Relaxed structures from a DFT study of BF2 adsorbed on Mo(111)

They can include metastable forms and reference structures, such as a clean host or a free molecule. Learned potentials proposed many of the starting structures, and made any amorphous part.

A slab (BF2Mo84), relaxed in rev-vdW-DF2 with the first 42 atoms held:
87
Lattice="11.7814 0 0 -5.8907 10.203 0 0 0 25" pbc="T T F"
Mo 9.257 0.486 6
Mo 1.683 1.943 6
Mo 5.891 3.401 6
Mo -1.683 4.859 6
Mo 2.525 6.316 6
Mo 6.732 7.774 6
Mo -0.841 9.231 6
Mo 6.732 0.972 6.909
Mo -0.841 2.429 6.909
Mo 3.366 3.887 6.909
Mo 7.574 5.344 6.909
Mo 0 6.802 6.909
Mo 4.208 8.26 6.909
Mo -3.366 9.717 6.909
Mo 0 0 7.818
Mo 4.208 1.458 7.818
Mo 8.415 2.915 7.818
Mo 0.842 4.373 7.818
Mo 5.049 5.83 7.818
Mo -2.525 7.288 7.818
Mo 1.683 8.745 7.818
Mo 9.257 0.486 8.727
Mo 1.683 1.943 8.727
Mo 5.891 3.401 8.727
Mo -1.683 4.859 8.727
Mo 2.525 6.316 8.727
Mo 6.732 7.774 8.727
Mo -0.841 9.231 8.727
Mo 6.732 0.972 9.636
Mo -0.841 2.429 9.636
Mo 3.366 3.887 9.636
Mo 7.574 5.344 9.636
Mo 0 6.802 9.636
Mo 4.208 8.26 9.636
Mo -3.366 9.717 9.636
Mo 0 0 10.545
Mo 4.208 1.458 10.545
Mo 8.415 2.915 10.545
Mo 0.842 4.373 10.545
Mo 5.049 5.83 10.545
Mo -2.525 7.288 10.545
Mo 1.683 8.745 10.545
Mo 9.256 0.486 11.468
Mo 1.681 1.944 11.465
Mo 5.89 3.401 11.472
Mo -1.682 4.859 11.465
Mo 2.524 6.316 11.466
Mo 6.733 7.772 11.467
Mo -0.842 9.234 11.466
Mo 3.356 3.884 12.329
Mo 6.725 0.969 12.402
Mo -0.841 2.426 12.402
Mo 7.567 5.342 12.402
Mo -0.001 6.795 12.401
Mo 4.209 8.249 12.399
Mo -3.362 9.716 12.398
Mo 4.195 1.473 13.293
Mo 8.411 2.913 13.293
Mo 0.845 4.371 13.296
Mo 5.033 5.816 13.295
Mo -2.529 7.285 13.289
Mo 1.68 8.747 13.291
Mo 5.887 10.199 13.29
Mo 9.252 0.487 14.29
Mo 1.68 1.938 14.277
Mo 5.879 3.399 14.275
Mo -1.675 4.852 14.288
Mo 2.523 6.316 14.278
Mo 6.716 7.762 14.288
Mo -0.853 9.239 14.289
Mo 6.716 0.973 15.026
Mo -0.835 2.426 15.026
Mo 3.346 3.885 15.047
Mo 7.562 5.34 15.023
Mo 0.004 6.794 15.023
Mo 4.209 8.247 15.028
Mo -3.361 9.718 15.023
Mo 8.417 2.914 15.741
Mo -2.532 7.283 15.737
Mo 1.67 8.747 15.738
Mo 5.886 10.192 15.739
Mo 4.214 1.396 15.801
Mo 0.829 4.37 15.77
Mo 5.075 5.879 15.8
B 4.053 3.749 17.148
F 4.132 2.584 17.909
F 4.568 4.801 17.904

A slab (BF2Mo84), relaxed in rev-vdW-DF2 with the first 42 atoms held:
87
Lattice="11.7814 0 0 -5.8907 10.203 0 0 0 25" pbc="T T F"
Mo 9.257 0.486 6
Mo 1.683 1.943 6
Mo 5.891 3.401 6
Mo -1.683 4.859 6
Mo 2.525 6.316 6
Mo 6.732 7.774 6
Mo -0.841 9.231 6
Mo 6.732 0.972 6.909
Mo -0.841 2.429 6.909
Mo 3.366 3.887 6.909
Mo 7.574 5.344 6.909
Mo 0 6.802 6.909
Mo 4.208 8.26 6.909
Mo -3.366 9.717 6.909
Mo 0 0 7.818
Mo 4.208 1.458 7.818
Mo 8.415 2.915 7.818
Mo 0.842 4.373 7.818
Mo 5.049 5.83 7.818
Mo -2.525 7.288 7.818
Mo 1.683 8.745 7.818
Mo 9.257 0.486 8.727
Mo 1.683 1.943 8.727
Mo 5.891 3.401 8.727
Mo -1.683 4.859 8.727
Mo 2.525 6.316 8.727
Mo 6.732 7.774 8.727
Mo -0.841 9.231 8.727
Mo 6.732 0.972 9.636
Mo -0.841 2.429 9.636
Mo 3.366 3.887 9.636
Mo 7.574 5.344 9.636
Mo 0 6.802 9.636
Mo 4.208 8.26 9.636
Mo -3.366 9.717 9.636
Mo 0 0 10.545
Mo 4.208 1.458 10.545
Mo 8.415 2.915 10.545
Mo 0.842 4.373 10.545
Mo 5.049 5.83 10.545
Mo -2.525 7.288 10.545
Mo 1.683 8.745 10.545
Mo 9.257 0.486 11.469
Mo 1.68 1.943 11.466
Mo 5.892 3.403 11.464
Mo -1.681 4.858 11.465
Mo 2.525 6.318 11.465
Mo 6.733 7.773 11.467
Mo -0.843 9.233 11.468
Mo 3.363 3.886 12.321
Mo 6.724 0.968 12.401
Mo -0.841 2.426 12.403
Mo 7.571 5.341 12.403
Mo -0.002 6.792 12.403
Mo 4.208 8.251 12.403
Mo -3.362 9.717 12.401
Mo 4.196 1.475 13.29
Mo 8.412 2.91 13.293
Mo 0.847 4.369 13.303
Mo 5.039 5.82 13.3
Mo -2.53 7.287 13.292
Mo 1.677 8.747 13.291
Mo 5.887 10.198 13.294
Mo 9.254 0.481 14.293
Mo 1.682 1.935 14.273
Mo 5.886 3.391 14.269
Mo -1.678 4.851 14.289
Mo 2.517 6.316 14.273
Mo 6.716 7.761 14.29
Mo -0.854 9.241 14.289
Mo 6.707 0.971 15.03
Mo -0.835 2.428 15.028
Mo 3.357 3.895 15.044
Mo 7.562 5.334 15.025
Mo -0.005 6.794 15.026
Mo 4.202 8.248 15.029
Mo -3.36 9.724 15.027
Mo 8.414 2.913 15.741
Mo -2.536 7.282 15.739
Mo 1.67 8.742 15.737
Mo 5.885 10.192 15.742
Mo 4.212 1.424 15.808
Mo 0.839 4.36 15.776
Mo 5.036 5.817 15.773
B 3.368 3.766 17.29
F 3.783 2.527 17.845
F 3.069 4.618 18.289

A slab (BF2Mo84), relaxed in rev-vdW-DF2 with the first 42 atoms held:
87
Lattice="11.7814 0 0 -5.8907 10.203 0 0 0 25" pbc="T T F"
Mo 9.257 0.486 6
Mo 1.683 1.943 6
Mo 5.891 3.401 6
Mo -1.683 4.859 6
Mo 2.525 6.316 6
Mo 6.732 7.774 6
Mo -0.841 9.231 6
Mo 6.732 0.972 6.909
Mo -0.841 2.429 6.909
Mo 3.366 3.887 6.909
Mo 7.574 5.344 6.909
Mo 0 6.802 6.909
Mo 4.208 8.26 6.909
Mo -3.366 9.717 6.909
Mo 0 0 7.818
Mo 4.208 1.458 7.818
Mo 8.415 2.915 7.818
Mo 0.842 4.373 7.818
Mo 5.049 5.83 7.818
Mo -2.525 7.288 7.818
Mo 1.683 8.745 7.818
Mo 9.257 0.486 8.727
Mo 1.683 1.943 8.727
Mo 5.891 3.401 8.727
Mo -1.683 4.859 8.727
Mo 2.525 6.316 8.727
Mo 6.732 7.774 8.727
Mo -0.841 9.231 8.727
Mo 6.732 0.972 9.636
Mo -0.841 2.429 9.636
Mo 3.366 3.887 9.636
Mo 7.574 5.344 9.636
Mo 0 6.802 9.636
Mo 4.208 8.26 9.636
Mo -3.366 9.717 9.636
Mo 0 0 10.545
Mo 4.208 1.458 10.545
Mo 8.415 2.915 10.545
Mo 0.842 4.373 10.545
Mo 5.049 5.83 10.545
Mo -2.525 7.288 10.545
Mo 1.683 8.745 10.545
Mo 9.256 0.488 11.464
Mo 1.685 1.945 11.465
Mo 5.891 3.4 11.469
Mo -1.683 4.857 11.465
Mo 2.527 6.318 11.464
Mo 6.73 7.771 11.465
Mo -0.842 9.232 11.464
Mo 6.731 0.968 12.413
Mo -0.839 2.426 12.394
Mo 3.368 3.882 12.414
Mo 7.57 5.335 12.416
Mo -0.002 6.798 12.401
Mo 4.202 8.258 12.398
Mo -3.369 9.709 12.393
Mo 4.202 1.449 13.279
Mo 8.414 2.909 13.28
Mo 0.843 4.372 13.284
Mo 5.044 5.826 13.295
Mo -2.533 7.281 13.285
Mo 1.675 8.752 13.285
Mo 5.887 10.201 13.283
Mo 9.261 0.497 14.302
Mo 1.695 1.93 14.295
Mo -1.684 4.84 14.294
Mo 2.515 6.332 14.297
Mo 6.712 7.769 14.296
Mo -0.863 9.228 14.298
Mo 5.894 3.371 14.395
Mo 6.735 0.936 15.039
Mo -0.833 2.429 15.017
Mo 3.324 3.898 15.024
Mo 7.59 5.372 15.025
Mo -0.008 6.801 15.017
Mo 4.196 8.271 15.02
Mo -3.381 9.704 15.017
Mo 11.772 0.002 15.738
Mo 0.837 4.382 15.743
Mo 5.025 5.85 15.733
Mo -2.535 7.282 15.743
Mo 1.668 8.75 15.744
Mo 4.149 1.401 15.762
Mo 8.478 2.899 15.763
B 5.962 3.158 16.65
F 4.95 2.665 17.543
F 7.063 3.403 17.54

A slab (BF2Mo84), relaxed in rev-vdW-DF2 with the first 42 atoms held:
87
Lattice="11.7814 0 0 -5.8907 10.203 0 0 0 25" pbc="T T F"
Mo 9.257 0.486 6
Mo 1.683 1.943 6
Mo 5.891 3.401 6
Mo -1.683 4.859 6
Mo 2.525 6.316 6
Mo 6.732 7.774 6
Mo -0.841 9.231 6
Mo 6.732 0.972 6.909
Mo -0.841 2.429 6.909
Mo 3.366 3.887 6.909
Mo 7.574 5.344 6.909
Mo 0 6.802 6.909
Mo 4.208 8.26 6.909
Mo -3.366 9.717 6.909
Mo 0 0 7.818
Mo 4.208 1.458 7.818
Mo 8.415 2.915 7.818
Mo 0.842 4.373 7.818
Mo 5.049 5.83 7.818
Mo -2.525 7.288 7.818
Mo 1.683 8.745 7.818
Mo 9.257 0.486 8.727
Mo 1.683 1.943 8.727
Mo 5.891 3.401 8.727
Mo -1.683 4.859 8.727
Mo 2.525 6.316 8.727
Mo 6.732 7.774 8.727
Mo -0.841 9.231 8.727
Mo 6.732 0.972 9.636
Mo -0.841 2.429 9.636
Mo 3.366 3.887 9.636
Mo 7.574 5.344 9.636
Mo 0 6.802 9.636
Mo 4.208 8.26 9.636
Mo -3.366 9.717 9.636
Mo 0 0 10.545
Mo 4.208 1.458 10.545
Mo 8.415 2.915 10.545
Mo 0.842 4.373 10.545
Mo 5.049 5.83 10.545
Mo -2.525 7.288 10.545
Mo 1.683 8.745 10.545
Mo 9.258 0.489 11.469
Mo 1.684 1.942 11.463
Mo 5.893 3.402 11.465
Mo -1.684 4.857 11.464
Mo 2.523 6.319 11.463
Mo 6.73 7.777 11.466
Mo -0.838 9.233 11.464
Mo 6.734 0.969 12.415
Mo -0.844 2.423 12.411
Mo 3.365 3.884 12.401
Mo 7.569 5.343 12.395
Mo -0.002 6.794 12.397
Mo 4.205 8.26 12.417
Mo -3.364 9.714 12.393
Mo 0 0.002 13.282
Mo 4.208 1.457 13.285
Mo 8.412 2.919 13.281
Mo 0.832 4.364 13.286
Mo 5.043 5.835 13.285
Mo -2.53 7.287 13.284
Mo 1.68 8.747 13.294
Mo 1.688 1.93 14.294
Mo 5.894 3.411 14.297
Mo -1.703 4.857 14.297
Mo 2.505 6.305 14.293
Mo 6.728 7.797 14.3
Mo -0.843 9.218 14.292
Mo 9.268 0.503 14.396
Mo 6.686 0.971 15.026
Mo -0.824 2.451 15.038
Mo 3.359 3.884 15.018
Mo 7.56 5.355 15.016
Mo -0.014 6.787 15.018
Mo 4.206 8.217 15.025
Mo -3.36 9.71 15.018
Mo 4.2 1.456 15.743
Mo 0.829 4.359 15.745
Mo 5.028 5.825 15.744
Mo -2.535 7.281 15.739
Mo 1.653 8.72 15.736
Mo 8.381 2.978 15.761
Mo -5.828 10.192 15.764
B 9.411 0.666 16.651
F 10.342 0.033 17.543
F 8.651 1.5 17.54
